Relaxed structures: In0.8125Ga0.1875As0.5625P0.4375/In0.4375Al0.5625As on InP(001)

Each layer is strained to the substrate's lattice, and an alloy is one quasirandom cell.

A superlattice of the two layers (Al14As38Ga5In29P10), relaxed in r2SCAN:
96
Lattice="8.3226 0 0 0 8.3226 0 0 0 35.2191" pbc="T T T"
In 0.009 4.193 0.707
In 4.191 8.295 0.738
In 8.274 8.289 0.728
Ga 4.156 4.191 0.759
P 2.172 4.151 2.084
As 2.077 0.023 2.237
As 6.161 4.259 2.223
As 6.224 8.224 2.369
In 2.117 2.18 3.716
In 2.111 6.157 3.651
Ga 6.206 6.194 3.745
In 6.217 2.126 3.777
As 8.249 6.212 5.116
P 0.024 2.108 5.171
As 4.227 6.128 5.212
P 4.147 2.2 5.272
In 0.034 0.033 6.649
In 4.133 0.032 6.632
Ga 4.169 4.123 6.677
In 8.312 4.127 6.694
P 2.191 4.15 8.035
P 6.128 4.135 8.051
P 2.1 0.017 8.154
As 6.227 0.022 8.184
In 2.154 2.126 9.614
In 6.194 6.148 9.607
In 2.125 6.205 9.55
In 6.162 2.175 9.669
As 0.006 2.118 11.121
As 0.016 6.195 11.094
P 4.149 2.203 11.226
As 4.138 6.125 11.217
In 4.171 0.042 12.595
In 8.297 8.309 12.63
Ga 4.115 4.118 12.661
In 0.042 4.165 12.733
As 2.094 0.03 14.146
P 2.213 4.127 14.096
As 6.114 4.215 14.138
As 6.212 8.256 14.215
In 2.163 6.189 15.589
Ga 6.168 6.217 15.582
In 2.146 2.13 15.695
In 6.192 2.096 15.712
As 8.22 6.207 16.928
P 0.011 2.103 17.083
As 4.276 6.242 17.173
P 4.165 2.075 17.292
Al 4.199 4.138 18.528
In 8.293 8.314 18.494
Al 4.194 0.017 18.556
In 8.28 4.161 18.551
As 2.192 4.26 19.929
As 2.167 8.224 19.95
As 6.159 0.012 20.057
As 6.123 4.148 20.053
In 2.13 2.094 21.417
Al 6.201 2.092 21.425
Al 2.129 6.228 21.385
Al 6.199 6.23 21.392
As 0.002 6.144 22.686
As 8.219 2.177 22.817
As 4.164 6.244 22.819
As 4.277 2.078 22.947
Al 4.189 4.196 24.232
Al 8.29 4.2 24.219
Al 4.192 8.288 24.235
In 8.287 8.284 24.231
As 2.086 4.168 25.53
As 2.189 0.001 25.62
As 6.23 4.277 25.64
As 6.126 8.215 25.732
In 2.143 2.106 27.161
In 6.19 2.105 27.156
In 2.14 6.224 27.166
Al 6.194 6.225 27.161
As 8.219 6.254 28.526
As 0.003 2.071 28.642
As 4.28 6.225 28.728
As 4.168 2.094 28.841
In 8.284 4.2 30.13
Al 4.196 8.29 30.138
Al 4.193 4.192 30.156
In 8.278 8.285 30.174
As 2.171 4.273 31.543
As 2.196 8.21 31.566
As 6.144 4.166 31.657
As 6.111 8.321 31.697
In 2.132 2.092 33.014
Al 6.19 2.106 33.032
Al 2.131 6.228 33.016
Al 6.19 6.221 33.036
As 0.005 6.248 34.293
As 8.218 2.074 34.396
As 4.155 6.141 34.451
As 4.268 2.185 34.551
